Relaxed structures: Ba2MoO4

In Ba2MoO4, a fraction x of the O atoms was replaced by S. Every composition used one cell of 14 atoms with 8 of these sites, and the atoms and the lattice relaxed.

Ba2MoO4 (I4/mmm), relaxed in r2SCAN:
{"group": "I4/mmm", "cell": {"a": 3.992, "c": 13.618}, "sites": [["Ba", "4e", 0, 0, 0.3524], ["Mo", "2a", 0, 0, 0], ["O", "4c", 0, 0.5, 0], ["O", "4e", 0, 0, 0.1543]]}

Ba4Mo2SO7 (C2/m), relaxed in PBEsol:
{"group": "C2/m", "cell": {"a": 5.852, "b": 13.476, "c": 5.841, "beta": 94.4}, "sites": [["Ba", "8j", 0.2372, 0.1522, 0.7381], ["Mo", "4i", 0.235, 0, 0.2646], ["O", "2a", 0, 0, 0], ["O", "2c", 0, 0, 0.5], ["O", "2d", 0, 0.5, 0.5], ["O", "8j", 0.2236, 0.155, 0.2739], ["S", "2b", 0, 0.5, 0]]}

Ba4Mo2S5O3 (C2/m), unstable to distortion according to a learned potential, relaxed in PBEsol:
{"group": "C2/m", "cell": {"a": 6.037, "b": 15.671, "c": 6.037, "beta": 96.16}, "sites": [["Ba", "8j", 0.2489, 0.361, 0.2473], ["Mo", "4i", 0.2292, 0.5, 0.7701], ["O", "2a", 0, 0, 0], ["O", "2b", 0, 0.5, 0], ["O", "2d", 0, 0.5, 0.5], ["S", "2c", 0, 0, 0.5], ["S", "8j", 0.2456, 0.3394, 0.7526]]}

Ba4Mo2S7O (C2/m), relaxed in PBEsol:
{"group": "C2/m", "cell": {"a": 6.368, "b": 15.797, "c": 6.375, "beta": 94.24}, "sites": [["Ba", "8j", 0.2375, 0.1446, 0.7553], ["Mo", "4i", 0.2171, 0.5, 0.7307], ["O", "2d", 0, 0.5, 0.5], ["S", "2a", 0, 0, 0], ["S", "2b", 0, 0.5, 0], ["S", "2c", 0, 0, 0.5], ["S", "8j", 0.2318, 0.3396, 0.7353]]}

Ba2MoS4 (I4/mmm), relaxed in r2SCAN:
{"group": "I4/mmm", "cell": {"a": 4.674, "c": 16.094}, "sites": [["Ba", "4e", 0, 0, 0.3542], ["Mo", "2a", 0, 0, 0], ["S", "4c", 0, 0.5, 0], ["S", "4e", 0, 0, 0.1612]]}

Ba2MoS4 (I4/mmm), relaxed in PBEsol:
{"group": "I4/mmm", "cell": {"a": 4.627, "c": 15.761}, "sites": [["Ba", "4e", 0, 0, 0.355], ["Mo", "2a", 0, 0, 0], ["S", "4c", 0, 0.5, 0], ["S", "4e", 0, 0, 0.1621]]}
